Relaxed structures: I4/mmm Ba4As2O(001) on P2/c ScNbO4(110)

3 cells of Ba4As2O(001) on 2 of ScNbO4(110), with [010] along [001]; the film is strained by −0.8% and −3.5% in the plane and +1.5% along its normal. The learned potential PET-MAD placed the film on the substrate, for up to three pairs of terminations. DFT then relaxed up to 6 Å on each side of the interface, with the rest of the substrate held and the rest of the film rigid, and the same atoms of each slab alone.

The interface (18 As, 36 Ba, 20 Nb, 89 O and 20 Sc atoms), relaxed in r2SCAN+rVV10:
183
Lattice="5.0889 0 0 -0.1925 14.8834 0 0 0 57.6" pbc="T T F"
O 3.832 0.839 7.067
O 4.315 4.289 7.124
O 3.736 8.281 7.067
O 4.219 11.731 7.124
Sc 4.082 6.288 7.704
Sc 3.986 13.73 7.704
Nb 3.822 2.581 7.799
Nb 3.726 10.023 7.799
O 2.097 2.981 8.192
O 2.001 10.422 8.192
O 0.758 6.882 8.301
O 0.661 14.324 8.301
O 4.709 2.303 9.44
O 3.103 5.982 9.434
O 4.613 9.745 9.44
O 3.006 13.424 9.434
Nb 1.427 6.907 10.016
Nb 1.331 14.349 10.016
Sc 1.402 3.164 10.067
Sc 1.306 10.605 10.067
O 2.261 1.176 10.266
O 0.499 4.988 10.301
O 2.165 8.617 10.266
O 0.403 12.43 10.301
O 3.152 3.673 11.14
O 4.894 7.287 11.091
O 3.056 11.114 11.14
O 4.798 14.729 11.091
Sc 3.98 1.618 11.36
Nb 3.972 5.343 11.368
Sc 3.884 9.06 11.36
Nb 3.876 12.784 11.368
O 2.365 6.351 11.875
O 2.268 13.793 11.875
O 0.609 2.643 11.995
O 0.513 10.085 11.995
O 4.734 5.283 13.08
O 4.638 12.725 13.08
O 3.023 1.581 13.175
O 2.926 9.023 13.175
Nb 1.417 2.604 13.69
Sc 1.369 6.321 13.693
Nb 1.32 10.046 13.69
Sc 1.272 13.763 13.693
O 0.478 0.673 13.946
O 2.19 4.303 13.912
O 0.382 8.115 13.946
O 2.094 11.745 13.912
O 4.899 2.946 14.783
O 3.091 6.758 14.817
O 4.803 10.388 14.783
O 2.995 14.199 14.817
Nb 3.961 1.015 15.039
Sc 3.913 4.74 15.036
Nb 3.865 8.456 15.039
Sc 3.817 12.181 15.036
O 2.355 2.038 15.554
O 0.547 5.778 15.649
O 2.259 9.48 15.554
O 0.451 13.219 15.649
O 4.734 0.959 16.752
O 2.926 4.699 16.847
O 4.638 8.401 16.752
O 2.83 12.14 16.847
Sc 1.369 1.997 17.365
Nb 1.32 5.722 17.361
Sc 1.272 9.439 17.365
Nb 1.224 13.164 17.361
O 0.382 3.791 17.618
O 2.094 7.421 17.584
O 0.286 11.232 17.618
O 1.998 14.863 17.584
O 3.091 2.433 18.488
O 4.803 6.064 18.454
O 2.995 9.875 18.488
O 4.707 13.505 18.454
Sc 3.913 0.416 18.707
Nb 3.865 4.132 18.711
Sc 3.817 7.857 18.707
Nb 3.769 11.574 18.711
O 2.259 5.156 19.225
O 2.162 12.597 19.225
O 0.547 1.454 19.32
O 0.451 8.895 19.32
O 4.696 4.074 20.35
O 4.552 11.518 20.441
O 2.937 0.38 20.522
O 2.671 7.731 20.54
Sc 1.183 5.362 20.903
Nb 1.334 1.357 21.033
O 0.056 7.005 21.146
Nb 1.143 8.865 21.076
Sc 1.195 12.536 21.102
O 2.008 10.506 21.355
O 0.227 14.336 21.357
O 1.991 3.114 21.473
O 4.775 1.692 22.057
Sc 3.932 3.502 22.202
O 4.6 9.171 22.174
O 2.921 13.004 22.19
O 2.758 5.511 22.267
Nb 3.681 7.213 22.442
Sc 3.785 11.045 22.463
Nb 3.672 14.719 22.459
O 0.21 4.922 22.662
O 2.24 0.825 22.92
O 2.026 8.117 22.943
O 0.411 11.94 23.076
Nb 1.553 4.242 23.852
O 3.283 3.57 24.081
O 4.297 7.242 24.218
O 4.321 14.838 24.196
O 0.631 2.826 24.534
O 3.112 11.243 24.463
Sc 1.213 0.806 24.711
Sc 1.073 7.787 24.794
Nb 1.351 11.729 24.77
O 1.512 5.62 25.038
O 0.807 9.797 24.995
O 1.557 13.647 25.005
Ba 4.144 4.686 26.253
Ba 3.766 9.569 26.573
Ba 3.615 14.03 26.645
As 1.467 1.613 27.344
As 1.245 7.259 27.501
As 1.085 11.79 27.484
Ba 3.941 1.946 29.584
Ba 3.808 6.936 29.731
Ba 1.339 4.426 29.92
Ba 3.737 11.872 29.88
Ba 1.23 9.4 30.026
Ba 1.18 14.388 30.011
O 3.883 4.426 30.111
O 3.72 14.358 30.173
O 3.777 9.405 30.26
As 1.34 1.959 32.214
As 1.276 6.92 32.214
As 1.212 11.881 32.214
Ba 3.853 4.44 32.895
Ba 3.789 9.401 32.895
Ba 3.724 14.362 32.895
Ba 1.341 1.959 35.504
Ba 1.276 6.921 35.504
Ba 1.212 11.882 35.504
As 3.853 4.44 36.185
As 3.789 9.401 36.185
As 3.724 14.362 36.185
O 1.341 1.959 38.573
Ba 3.885 1.959 38.573
Ba 1.309 4.439 38.573
O 1.277 6.92 38.573
Ba 3.821 6.92 38.573
Ba 1.245 9.401 38.573
O 1.212 11.881 38.573
Ba 3.757 11.882 38.573
Ba 1.18 14.362 38.573
As 3.853 4.439 40.961
As 3.788 9.4 40.961
As 3.724 14.362 40.961
Ba 1.34 1.959 41.642
Ba 1.276 6.92 41.642
Ba 1.212 11.882 41.642
Ba 3.853 4.44 44.25
Ba 3.789 9.401 44.25
Ba 3.724 14.362 44.25
As 1.34 1.96 44.931
As 1.276 6.921 44.931
As 1.212 11.882 44.931
Ba 3.88 1.964 47.436
Ba 3.816 6.926 47.436
Ba 3.752 11.887 47.436
Ba 1.305 4.443 47.515
Ba 1.241 9.405 47.515
Ba 1.177 14.366 47.515
O 3.853 4.444 47.95
O 3.788 9.405 47.95
O 3.724 14.366 47.95
As 1.336 1.959 49.759
As 1.272 6.92 49.759
As 1.208 11.882 49.759
Ba 3.85 4.452 50.517
Ba 3.785 9.413 50.517
Ba 3.721 14.374 50.517

The strained slab of I4/mmm Ba4As2O(001) alone (18 As, 36 Ba and 9 O atoms), relaxed in r2SCAN+rVV10:
63
Lattice="5.0889 0 0 -0.1925 14.8834 0 0 0 38.4" pbc="T T F"
Ba 3.863 4.426 7.307
Ba 3.8 9.378 7.309
Ba 3.736 14.343 7.307
As 1.35 1.937 8.013
As 1.286 6.899 8.013
As 1.222 11.859 8.014
O 3.863 4.42 9.852
O 3.799 9.378 9.856
O 3.736 14.341 9.853
Ba 3.893 1.939 10.341
Ba 1.318 4.417 10.256
Ba 1.254 9.38 10.26
Ba 3.764 11.861 10.342
Ba 1.189 14.341 10.26
Ba 3.829 6.899 10.35
As 1.351 1.936 12.84
As 1.287 6.897 12.84
As 1.222 11.858 12.84
Ba 3.863 4.417 13.521
Ba 3.799 9.378 13.521
Ba 3.735 14.339 13.521
Ba 1.351 1.937 16.13
Ba 1.287 6.898 16.13
Ba 1.223 11.859 16.13
As 3.863 4.417 16.81
As 3.799 9.378 16.81
As 3.735 14.34 16.81
O 1.351 1.936 19.198
Ba 3.896 1.937 19.199
Ba 1.319 4.417 19.198
O 1.287 6.897 19.198
Ba 3.832 6.898 19.199
Ba 1.255 9.378 19.198
O 1.223 11.858 19.198
Ba 3.767 11.859 19.199
Ba 1.191 14.339 19.198
As 3.863 4.417 21.586
As 3.799 9.378 21.586
As 3.735 14.339 21.586
Ba 1.351 1.936 22.267
Ba 1.287 6.898 22.267
Ba 1.223 11.859 22.267
Ba 3.863 4.417 24.876
Ba 3.799 9.378 24.876
Ba 3.735 14.339 24.876
As 1.351 1.937 25.556
As 1.287 6.898 25.556
As 1.222 11.859 25.556
Ba 3.891 1.941 28.062
Ba 1.316 4.421 28.14
Ba 3.827 6.903 28.062
Ba 1.252 9.382 28.14
Ba 3.763 11.864 28.062
Ba 1.187 14.343 28.14
O 3.863 4.421 28.575
O 3.799 9.383 28.575
O 3.735 14.344 28.575
As 1.347 1.937 30.385
As 1.283 6.898 30.385
As 1.218 11.859 30.385
Ba 3.86 4.429 31.142
Ba 3.796 9.39 31.142
Ba 3.732 14.351 31.142
